Relaxed surfaces of MnCrFeC (Pna21)

Miller indices refer to the conventional cell with roughly a = 5.1 Å, b = 4.5 Å, c = 6.8 Å. A slab's termination, or an adsorbate's site, needn't be the most stable one. Unless it was free, the lattice is the bulk crystal's, which may come from another functional.

A (001) slab (8 C, 8 Cr, 8 Fe and 8 Mn atoms, net moment 21.8 μB), relaxed in r2SCAN with the first 10 atoms held:
32
Lattice="4.5664 0 0 0 5.2229 0 0 0 26.4192" pbc="T T F"
Cr 1.543 0.96 11.776
Cr 0.741 3.571 11.776
Fe 3.856 1.682 12.602
Fe 2.993 4.294 12.602
C 2.592 0.614 13.817
C 4.257 3.225 13.817
Mn 1.576 2.424 13.879
Mn 0.707 5.035 13.879
Cr 3.826 1.652 15.114
Cr 3.024 4.263 15.114
Mn 1.579 2.396 7.181
Mn 0.704 5.007 7.181
C 2.467 0.655 7.438
C 4.383 3.266 7.438
Cr 3.841 1.65 8.364
Cr 3.009 4.261 8.364
Fe 1.562 0.925 9.312
Fe 0.721 3.537 9.312
Mn 3.863 0.156 10.515
C 0.315 1.997 10.472
Mn 2.986 2.768 10.515
C 1.968 4.609 10.472
Fe 1.563 0.932 15.965
Fe 0.72 3.544 15.965
C 0.302 1.991 17.117
C 1.981 4.603 17.117
Mn 3.858 0.188 17.197
Mn 2.991 2.8 17.197
Cr 1.518 0.928 18.523
Cr 0.765 3.54 18.523
Fe 3.717 1.695 19.258
Fe 3.133 4.306 19.258

A (101) slab (12 C, 12 Cr, 12 Fe and 12 Mn atoms, net moment 35.6 μB), relaxed in r2SCAN with the first 16 atoms held:
48
Lattice="4.5664 0 0 0 8.477 0 0 0 25.643" pbc="T T F"
Cr 1.543 3.554 11.254
C 0.309 5.215 11.272
Mn 0.707 1.191 11.646
Fe 0.71 7.123 11.739
Cr 3.024 8.219 11.799
Mn 2.99 5.66 11.942
C 2.592 1.733 12.239
Fe 3.856 3.348 12.332
Cr 0.741 5.163 13.311
C 1.974 6.824 13.329
Mn 1.576 2.8 13.703
Fe 1.573 0.255 13.796
Cr 3.826 1.351 13.856
Mn 3.86 7.269 13.998
C 4.257 3.342 14.296
Fe 2.993 4.957 14.389
Cr 1.605 0.327 7.161
C 0.298 1.814 7.335
Mn 0.648 6.455 7.452
Fe 0.716 3.799 7.57
Cr 3.009 5.068 7.566
Mn 3.035 2.485 7.766
C 2.653 7.016 8.021
Fe 3.843 0.174 8.184
Cr 0.696 1.952 9.244
C 1.979 3.489 9.279
Fe 1.555 5.466 9.64
Mn 1.589 8.042 9.571
Cr 3.814 6.642 9.699
Mn 3.836 4.077 9.86
C 4.29 0.128 10.204
Fe 3 1.759 10.272
Cr 1.53 6.762 15.351
C 0.287 8.412 15.403
Mn 0.731 4.4 15.779
Fe 0.755 1.836 15.863
Cr 3.063 2.97 15.942
Mn 2.957 0.428 16.033
C 2.591 5.005 16.355
Fe 3.842 6.569 16.368
Cr 0.691 8.358 17.465
C 2.016 1.532 17.574
Fe 1.633 3.443 17.91
Mn 1.548 6.055 17.883
Cr 3.88 4.696 18.029
Mn 3.971 2.023 18.116
C 4.157 6.73 18.273
Fe 2.928 8.202 18.43

A (011) slab (12 C, 12 Cr, 12 Fe and 12 Mn atoms, net moment 31 μB), relaxed in r2SCAN with the first 20 atoms held:
48
Lattice="5.2229 0 0 0 8.089 0 0 0 24.8566" pbc="T T F"
Fe 0.929 2.023 10.178
Fe 1.682 6.067 10.178
Cr 4.263 0.522 10.909
Cr 3.571 4.566 10.909
C 4.609 2.799 11.195
C 3.225 6.843 11.195
Cr 1.652 0.069 11.571
Cr 0.96 4.113 11.571
Mn 2.799 2.277 12.069
Mn 5.035 6.321 12.069
Mn 0.187 1.786 12.786
Mn 2.424 5.83 12.786
Fe 4.294 3.977 13.235
Fe 3.541 8.021 13.235
C 1.998 1.161 13.59
C 0.614 5.206 13.59
Fe 1.682 3.49 13.947
Fe 0.929 7.534 13.947
Cr 3.571 1.988 14.678
Cr 4.263 6.033 14.678
Cr 4.295 3.177 7.052
Cr 3.539 7.222 7.052
C 3.409 1.401 7.621
C 4.425 5.445 7.621
Cr 1.694 2.419 7.67
Cr 0.917 6.463 7.67
Mn 5.11 0.73 8.276
Mn 2.725 4.774 8.276
Mn 2.424 0.218 8.981
Mn 0.188 4.262 8.981
Fe 3.546 2.469 9.441
Fe 4.289 6.514 9.441
C 2.014 3.726 9.871
C 0.597 7.77 9.871
C 4.601 0.214 14.956
C 3.234 4.258 14.956
Cr 0.968 1.54 15.332
Cr 1.644 5.585 15.332
Mn 5.046 3.748 15.839
Mn 2.789 7.793 15.839
Mn 2.466 3.232 16.543
Mn 0.145 7.276 16.543
Fe 4.318 1.501 17.051
Fe 3.516 5.545 17.051
C 0.738 2.568 17.218
C 1.874 6.612 17.218
Fe 1.747 0.87 17.656
Fe 0.864 4.915 17.656

A (012) slab (16 C, 16 Cr, 16 Fe and 16 Mn atoms, net moment 42.9 μB), relaxed in r2SCAN with the first 25 atoms held:
64
Lattice="5.2229 0 0 0 11.3131 0 0 0 25.425" pbc="T T F"
Cr 0.96 7.848 10.628
Fe 3.541 3.351 10.804
Mn 0.187 5.248 10.998
C 3.225 10.547 11.183
Fe 0.929 2.655 11.313
Cr 4.263 0.996 11.502
C 1.998 4.392 11.547
Mn 5.035 9.764 11.832
Cr 1.652 0.348 11.975
Fe 4.294 7.164 12.151
Mn 2.424 9.062 12.346
C 4.609 3.048 12.53
Fe 1.682 6.468 12.66
Cr 3.571 4.809 12.849
C 0.614 8.205 12.895
Mn 2.799 2.264 13.18
Cr 0.96 4.162 13.323
Fe 3.541 10.978 13.499
Mn 0.187 1.562 13.693
C 3.225 6.861 13.878
Fe 0.929 10.281 14.008
C 1.998 0.705 14.242
Cr 4.263 8.622 14.197
Mn 5.035 6.078 14.527
Cr 1.652 7.975 14.67
Cr 3.573 1.078 7.437
C 4.479 10.58 7.435
Mn 2.811 9.639 7.685
Cr 0.96 0.161 7.85
Fe 3.315 6.909 8.193
Mn 0.148 8.952 8.157
Fe 0.863 6.43 8.598
C 3.394 2.933 8.722
Cr 4.301 4.706 8.738
C 1.937 8.246 8.919
Cr 1.698 3.949 9.021
Mn 5.112 2.118 9.144
Fe 4.27 10.856 9.453
Mn 2.434 1.402 9.637
C 4.583 6.814 9.92
Fe 1.661 10.158 9.939
Cr 3.549 8.503 10.129
C 0.6 0.54 10.225
Mn 2.789 5.903 10.478
Fe 4.296 3.474 14.903
Mn 2.425 5.409 15.033
C 4.584 10.659 15.197
Fe 1.688 2.8 15.428
Cr 3.555 1.11 15.578
C 0.656 4.562 15.58
Mn 2.776 9.878 15.829
Cr 0.952 0.461 15.995
Mn 0.133 9.146 16.309
Fe 3.54 7.355 16.418
C 3.315 2.997 16.659
Fe 0.929 6.648 16.688
C 1.882 8.365 16.806
Cr 4.276 4.948 16.912
Cr 1.709 4.175 17.447
Mn 5.057 2.275 17.472
Fe 4.274 11.04 17.584
Mn 2.401 1.536 17.839
Fe 1.742 10.182 17.947
C 0.717 0.528 18.061

A (112) slab (20 C, 20 Cr, 20 Fe and 20 Mn atoms, net moment 55.3 μB), relaxed in r2SCAN with the first 32 atoms held:
80
Lattice="6.9376 0 0 -0.9264 9.584 0 0 0 26.0799" pbc="T T F"
Fe 0.336 3.895 10.903
Mn 2.399 5.669 10.959
Fe 5.675 8.577 11.01
Mn 3.145 0.7 11.131
Cr 5.207 2.411 11.192
C 5.176 0.351 11.384
C 1.3 0.017 11.708
Fe 1.272 7.81 11.755
C 5.637 4.563 11.947
Cr 4.737 6.443 11.93
C 1.761 4.229 12.271
Fe 1.734 2.196 12.553
Mn 3.793 3.966 12.613
Cr 0.293 5.643 12.707
Cr 6.645 0.745 12.81
Mn 3.612 8.581 12.785
Fe 4.268 1.429 13.298
Mn 6.331 3.203 13.354
Fe 2.67 6.111 13.405
Mn 6.15 7.818 13.526
Cr 1.275 9.529 13.587
C 1.244 7.469 13.779
Fe 5.204 5.343 14.15
C 4.306 7.135 14.103
C 2.632 2.097 14.342
Cr 1.731 3.977 14.325
C 5.693 1.763 14.666
Fe 4.74 9.314 14.948
Mn 0.787 1.5 15.008
Cr 4.225 3.177 15.102
Mn 0.606 6.115 15.18
Cr 2.713 7.863 15.205
Cr 4.886 1.921 7.051
C 5.707 0.109 7.469
Mn 2.993 8.943 7.648
Cr 5.66 5.593 7.731
C 1.071 9.403 7.716
Fe 0.996 7.277 7.775
Cr 0.455 0.971 7.878
Mn 3.478 3.918 7.902
Fe 3.308 6.406 8.542
Mn 5.422 8.123 8.457
Fe 2.816 1.455 8.567
Mn 6.22 3.179 8.705
Cr 1.274 4.869 8.726
C 1.329 2.78 8.808
Fe 5.226 0.73 9.348
C 4.342 2.559 9.358
Cr 0.805 8.862 9.566
C 1.71 7.119 9.777
C 4.767 6.805 9.942
Fe 4.727 4.683 10.093
Mn -0.183 6.41 10.119
Cr 3.334 8.16 10.27
Mn 0.625 1.488 10.359
Cr 2.689 3.186 10.404
Fe 0.34 8.555 15.686
Mn 3.274 0.721 15.8
Fe -0.317 3.654 15.804
Mn 3.164 5.351 15.931
Cr 5.186 7.094 16.025
C 5.192 4.995 16.137
C 1.324 4.685 16.464
Fe 2.217 2.923 16.55
Cr 5.645 1.512 16.667
C 5.601 9.198 16.691
C 1.693 8.849 17.224
Fe 1.839 6.822 17.388
Mn 3.731 8.642 17.389
Cr 1.142 0.693 17.529
Mn 4.561 3.691 17.618
Cr -0.33 5.386 17.673
Mn -0.366 7.894 18.142
Fe 3.5 1.395 18.204
Fe 4.207 6.249 18.158
C 1.883 2.35 18.427
Mn 0.039 2.919 18.351
Cr 2.252 4.501 18.475
C 5.204 2.129 18.637
Fe 5.99 0.431 18.894

A (111) slab (16 C, 16 Cr, 16 Fe and 16 Mn atoms, net moment 47.3 μB), relaxed in r2SCAN with the first 26 atoms held:
64
Lattice="6.9376 0 0 3.0056 7.5099 0 0 0 26.2615" pbc="T T F"
Cr 5.207 2.834 10.944
C 5.637 5.115 10.973
Cr 7.231 6.381 11.349
Mn 3.145 1.194 11.432
C 8.699 4.902 11.387
C 5.176 0.943 11.783
Mn 3.793 4.762 11.795
Fe 9.607 7.047 11.861
C 1.3 0.73 12.197
Fe 1.734 3.065 12.302
Mn 6.331 4.275 12.741
Fe 5.204 6.557 12.812
Cr 6.645 1.771 13.009
Fe 4.268 2.575 13.253
Cr 8.669 5.318 13.414
Mn 4.538 0.107 13.542
Cr 2.201 1.261 14
C 2.632 3.541 14.029
C 5.693 3.328 14.443
Cr 4.225 4.807 14.405
Mn 3.145 7.13 14.488
C 5.176 6.879 14.839
Mn 7.725 3.188 14.851
Fe 6.602 5.473 14.918
C 8.238 6.666 15.253
Fe 5.666 1.491 15.358
Cr 4.776 0.74 7.119
Mn 3.53 3.094 7.316
Fe 3.572 5.686 7.32
Cr 8.29 4.443 7.8
C 8.752 6.592 7.869
Mn 6.131 2.702 8.324
Cr 0.31 0.431 8.35
C 4.897 6.78 8.372
C 1.239 2.495 8.629
Fe 2.723 1.086 8.732
Mn 6.805 6.281 8.682
Fe 4.705 4.669 9.137
C 4.278 2.356 9.193
Fe 5.172 0.628 9.734
Mn 2.373 5.853 9.709
Cr 2.681 3.332 9.953
Fe 7.266 4.124 10.168
Cr 4.729 6.86 10.386
Mn 7.547 1.697 10.476
Mn 3.329 2.686 15.812
Fe 2.213 4.993 15.824
Cr 3.644 0.204 16.059
Fe 1.288 1.024 16.296
Cr 5.664 3.736 16.484
Mn 4.517 6.021 16.585
C 6.595 1.96 17.031
Cr 9.125 7.204 17.126
Cr 8.198 3.263 17.516
Mn 7.132 5.544 17.5
C 2.708 1.717 17.642
C 2.241 5.21 17.776
Mn 4.746 1.55 17.937
Fe 3.592 3.782 17.99
C 5.284 5.089 18.248
Fe 5.63 7.311 18.356
Mn 0.606 1.184 18.849
Fe 6.093 3.482 18.911
Cr 3.601 6.051 19.123

A (210) slab (20 C, 20 Cr, 20 Fe and 20 Mn atoms, net moment 59.5 μB), relaxed in r2SCAN:
80
Lattice="6.6769 0 0 0 10.5207 0 0 0 25.2384" pbc="T T F"
Mn 4.994 7.103 7.013
C 5.004 0.748 7.497
Mn 5.044 2.84 7.492
C 1.677 8.692 7.627
Cr 6.224 9.593 7.55
Fe 3.633 9.658 7.649
Cr 6.316 5.107 7.989
Cr 2.972 1.503 8.081
Fe 3.684 5.079 8.09
Fe 0.295 1.363 8.151
Cr 2.9 7.424 8.444
Fe 0.453 7.446 8.532
Mn 1.645 3.778 8.627
C 1.664 5.82 8.719
C 5.048 8.37 8.698
Mn 1.608 9.948 9.048
Mn 5.003 0.68 9.492
C 1.569 1.972 9.622
C 4.965 4.65 9.577
Mn 5.028 6.696 9.828
Fe 3.753 3.077 9.933
Cr 6.263 3.077 9.895
Fe 3.726 9.061 10.254
Cr 6.221 9.061 10.278
Fe 0.43 5.423 10.369
Cr 2.911 5.442 10.405
Cr 2.912 0.883 10.84
Fe 0.413 0.902 10.853
Mn 1.674 7.766 10.85
C 4.941 1.98 11.08
C 1.633 9.79 11.106
Mn 1.677 3.241 11.291
Mn 5.042 4.666 11.663
C 1.623 5.993 11.941
C 4.964 8.659 11.873
Mn 5.014 0.168 12.102
Cr 6.261 7.056 12.146
Fe 3.751 7.021 12.15
Fe 3.742 2.527 12.62
Cr 6.27 2.507 12.582
Fe 0.403 9.364 12.619
Cr 2.931 9.385 12.656
Mn 1.676 1.203 13.137
Cr 2.922 4.835 13.092
Fe 0.412 4.871 13.088
C 4.961 5.899 13.298
C 1.626 3.233 13.366
Mn 1.704 7.225 13.575
Mn 5.015 8.651 13.947
C 4.972 2.102 14.133
C 1.603 9.911 14.159
Fe 3.752 0.47 14.385
Cr 6.25 0.488 14.398
Mn 5.013 4.126 14.388
Cr 6.249 6.45 14.833
Fe 3.769 6.469 14.869
Fe 0.388 2.831 14.985
Cr 2.883 2.831 14.96
Fe 0.415 8.814 15.306
Cr 2.924 8.815 15.343
Mn 1.69 5.196 15.41
C 4.908 9.92 15.617
Mn 1.665 0.691 15.747
C 1.626 7.242 15.661
Mn 4.946 1.944 16.19
C 1.71 3.522 16.541
C 5.002 6.072 16.519
Mn 4.984 8.114 16.612
Fe 3.792 4.446 16.706
Cr 6.238 4.468 16.794
Fe 3.634 0.008 17.087
Fe 0.345 6.813 17.148
Cr 2.977 6.785 17.249
Cr 6.311 10.389 17.157
Fe 0.295 2.233 17.589
C 5.016 3.2 17.612
C 1.665 0.623 17.741
Cr 2.886 2.299 17.688
Mn 1.705 9.052 17.747
Mn 1.655 4.789 18.226

A (102) slab (16 C, 16 Cr, 16 Fe and 16 Mn atoms, net moment 46.2 μB), relaxed in r2SCAN with the first 24 atoms held:
64
Lattice="4.5664 0 0 0 12.3974 0 0 0 25.2244" pbc="T T F"
Mn 3.86 2.849 10.629
Cr 0.741 0.634 10.679
C 2.592 9.44 10.806
Cr 3.024 7.416 11.052
Fe 0.71 6.362 11.359
C 0.309 4.408 11.552
Fe 2.993 0.798 11.765
Mn 1.576 10.932 11.834
Mn 2.99 5.049 12.036
Cr 1.543 2.834 12.086
C 4.257 11.641 12.213
Cr 3.826 9.616 12.459
Fe 1.573 8.562 12.766
C 1.974 6.608 12.958
Mn 0.707 0.735 13.24
Fe 3.856 2.998 13.171
Mn 3.86 7.25 13.442
Cr 0.741 5.035 13.492
C 2.592 1.444 13.619
Cr 3.024 11.817 13.865
Fe 0.71 10.763 14.172
C 0.309 8.808 14.365
Mn 1.576 2.936 14.647
Fe 2.993 5.199 14.578
Fe 1.587 12.107 7.286
Mn 0.75 4.335 7.477
C 2.032 10.13 7.543
Fe 3.713 6.619 7.657
Mn 3.882 10.867 7.736
Cr 0.787 8.604 7.753
Cr 3.102 3.003 8.093
C 2.6 4.954 8.162
Fe 0.777 1.848 8.473
Fe 3.041 8.768 8.837
C 0.312 12.245 8.913
Mn 1.546 6.488 8.973
Mn 3.046 0.675 9.176
Cr 1.647 10.819 9.324
C 4.282 7.196 9.502
Cr 3.87 5.193 9.646
Fe 1.587 4.11 9.917
C 1.986 2.135 10.23
Fe 3.875 10.993 10.344
Mn 0.708 8.735 10.415
Mn 2.979 9.456 14.821
Cr 1.545 7.233 14.866
C 4.281 3.696 15.024
Cr 3.814 1.628 15.27
Fe 1.579 0.539 15.598
C 1.995 10.995 15.773
Fe 3.873 7.366 15.902
Mn 0.743 5.174 16.083
Cr 0.723 9.409 16.33
Mn 3.879 11.648 16.294
C 2.599 5.93 16.375
Cr 2.999 3.871 16.727
C 0.256 0.895 17.044
Fe 0.698 2.759 17.013
Fe 2.972 9.58 17.346
Mn 1.615 7.386 17.475
C 4.203 8.162 17.641
Mn 2.958 1.423 17.678
Cr 1.497 11.639 17.828
Cr 4.009 6.118 18.095

A (201) slab (20 C, 20 Cr, 20 Fe and 20 Mn atoms, net moment 60.2 μB), relaxed in r2SCAN with the first 32 atoms held:
80
Lattice="4.5664 0 0 0 14.3388 0 0 0 26.2145" pbc="T T F"
C 4.257 0.875 10.937
C 2.592 8.044 10.937
C 1.974 4.488 11.01
C 0.309 11.657 11.01
Fe 2.993 2.395 11.489
Fe 3.856 9.564 11.489
Mn 3.86 4.722 11.778
Mn 2.99 11.891 11.778
Fe 1.573 6.181 12.004
Fe 0.71 13.35 12.004
Cr 3.024 0.045 12.376
Cr 3.826 7.214 12.376
Mn 0.707 1.476 12.645
Mn 1.576 8.646 12.645
Cr 1.543 3.853 12.947
Cr 0.741 11.022 12.947
C 2.592 1.826 13.369
C 0.309 5.439 13.442
C 4.257 8.995 13.369
C 1.974 12.608 13.442
Fe 3.856 3.346 13.921
Fe 2.993 10.516 13.921
Mn 2.99 5.673 14.21
Mn 3.86 12.842 14.21
Fe 0.71 7.132 14.436
Fe 1.573 14.302 14.436
Cr 3.826 0.996 14.808
Cr 3.024 8.165 14.808
Mn 1.576 2.427 15.077
Mn 0.707 9.597 15.077
Cr 0.741 4.804 15.379
Cr 1.543 11.973 15.379
Fe 1.591 4.307 7.386
Fe 0.692 11.477 7.386
Cr 3.924 5.339 7.478
Cr 2.926 12.508 7.478
Mn 1.704 6.831 7.68
Mn 0.579 14 7.68
Cr 1.645 1.93 8.104
Cr 0.638 9.1 8.104
C 4.184 7.145 8.356
C 2.666 14.314 8.356
C 0.216 3.33 8.513
C 2.068 10.499 8.513
Fe 3.849 1.518 9.021
Fe 3 8.688 9.021
Mn 3.078 3.835 9.358
Mn 3.772 11.005 9.358
Fe 0.764 5.175 9.558
Fe 1.519 12.344 9.558
Cr 3.055 6.305 9.914
Cr 3.795 13.474 9.914
Mn 1.571 0.505 10.174
Mn 0.712 7.675 10.174
Cr 0.735 2.916 10.517
Cr 1.548 10.086 10.517
C 4.24 2.756 15.84
C 2.61 9.925 15.84
C 1.972 6.35 15.882
C 0.311 13.52 15.882
Fe 3.002 4.296 16.307
Fe 3.848 11.466 16.307
Mn 3.864 6.638 16.579
Mn 2.985 13.807 16.579
Fe 0.774 0.926 16.862
Fe 1.51 8.096 16.862
Cr 2.949 2.002 17.398
Cr 3.901 9.172 17.398
Mn 0.707 3.385 17.593
Mn 1.576 10.554 17.593
Cr 1.565 5.74 17.825
Cr 0.718 12.909 17.825
C 2.676 3.922 18.159
C 4.174 11.091 18.159
C 2.126 0.089 18.314
C 0.158 7.258 18.314
Fe 3.878 5.336 18.708
Fe 2.972 12.505 18.708
Mn 4.097 0.44 19.045
Mn 2.753 7.609 19.045

A (310) slab (28 C, 28 Cr, 28 Fe and 28 Mn atoms, net moment 83.8 μB), relaxed in r2SCAN:
112
Lattice="6.6769 0 0 0 14.6609 0 0 0 24.8944" pbc="T T F"
Cr 6.302 0.669 7.116
Mn 5.015 12.943 7.091
Fe 0.221 3.133 7.298
Cr 2.97 3.156 7.287
Fe 3.695 0.677 7.35
Mn 1.64 5.609 7.39
C 5.024 10.863 7.37
Mn 5.041 6.436 7.539
C 5.08 4.169 7.585
Cr 6.265 9.169 7.638
C 1.599 1.614 7.763
C 1.597 8.138 7.845
Fe 3.715 9.291 7.807
Cr 2.942 11.656 7.839
Fe 0.31 11.539 7.933
Mn 1.64 14.128 7.951
C 4.999 0.436 8.796
Mn 5.019 2.503 8.76
Fe 3.726 4.834 8.906
Cr 6.33 4.848 8.943
C 5.031 8.082 8.929
Cr 2.929 7.245 8.958
Fe 0.377 7.251 9.046
Mn 1.614 9.671 9.075
C 1.596 12.489 9.242
Mn 4.991 11.12 9.348
Fe 3.723 13.557 9.387
Cr 6.261 13.552 9.354
Fe 0.397 1.304 9.456
Cr 2.886 1.32 9.509
Mn 1.692 3.684 9.607
C 1.649 5.729 9.584
Mn 5.016 6.709 10.415
Fe 3.737 9.121 10.447
C 4.985 4.672 10.505
Cr 6.205 9.099 10.461
Fe 0.42 11.526 10.607
Cr 2.893 11.519 10.62
C 4.932 12.666 10.71
Mn 1.669 13.936 10.717
Mn 5.032 0.709 10.873
C 1.593 2.081 10.94
Fe 3.752 3.122 11.017
Cr 6.276 3.15 11.018
C 1.631 9.965 11.148
Fe 0.433 5.528 11.18
Cr 2.937 5.545 11.176
Mn 1.682 7.921 11.234
Mn 5.008 11.016 12.006
C 4.964 8.974 12.12
Cr 6.266 13.38 12.128
Fe 0.404 1.129 12.246
Fe 3.733 13.408 12.172
Cr 2.91 1.102 12.255
C 4.984 2.181 12.3
Mn 1.697 3.54 12.361
Mn 5.036 4.993 12.533
C 1.646 6.352 12.594
Fe 3.743 7.404 12.648
Cr 6.249 7.432 12.64
Fe 0.394 9.786 12.722
Cr 2.928 9.814 12.767
C 1.626 14.22 12.774
Mn 1.67 12.178 12.888
Mn 5.02 0.612 13.66
Fe 3.772 3.006 13.714
Cr 6.275 2.988 13.719
C 4.97 13.23 13.746
Fe 0.414 5.412 13.877
Cr 2.938 5.383 13.876
C 4.932 6.453 13.954
Mn 1.694 7.824 14.021
Mn 5.007 9.258 14.178
C 1.594 10.528 14.184
Fe 3.759 11.669 14.288
Cr 6.231 11.676 14.275
C 1.646 3.861 14.389
Fe 0.399 14.073 14.447
Cr 2.867 14.095 14.434
Mn 1.678 1.825 14.48
C 4.987 2.805 15.311
Mn 5.03 4.849 15.287
Fe 3.736 7.23 15.438
Cr 6.224 7.214 15.385
Fe 0.385 9.638 15.507
Cr 2.923 9.643 15.54
Mn 1.653 12.075 15.546
C 4.934 10.706 15.653
Fe 3.715 1.283 15.848
Mn 4.953 13.524 15.819
Cr 6.267 1.289 15.936
C 1.692 0.451 15.965
Fe 0.388 3.7 15.988
Cr 2.992 3.686 15.952
Mn 1.68 6.031 16.135
C 1.661 8.098 16.098
Mn 4.978 9.066 16.943
C 4.935 0.395 17.049
Fe 3.649 11.655 16.961
C 4.937 6.92 17.132
Cr 6.281 11.539 17.055
Fe 0.377 13.903 17.087
C 1.742 4.365 17.309
Cr 2.927 14.026 17.256
Mn 1.702 2.097 17.356
Mn 4.979 2.924 17.505
Fe 0.357 7.856 17.544
C 1.685 12.332 17.524
Fe 3.559 5.401 17.597
Cr 6.309 5.378 17.608
Cr 2.963 7.865 17.778
Mn 1.676 10.251 17.803
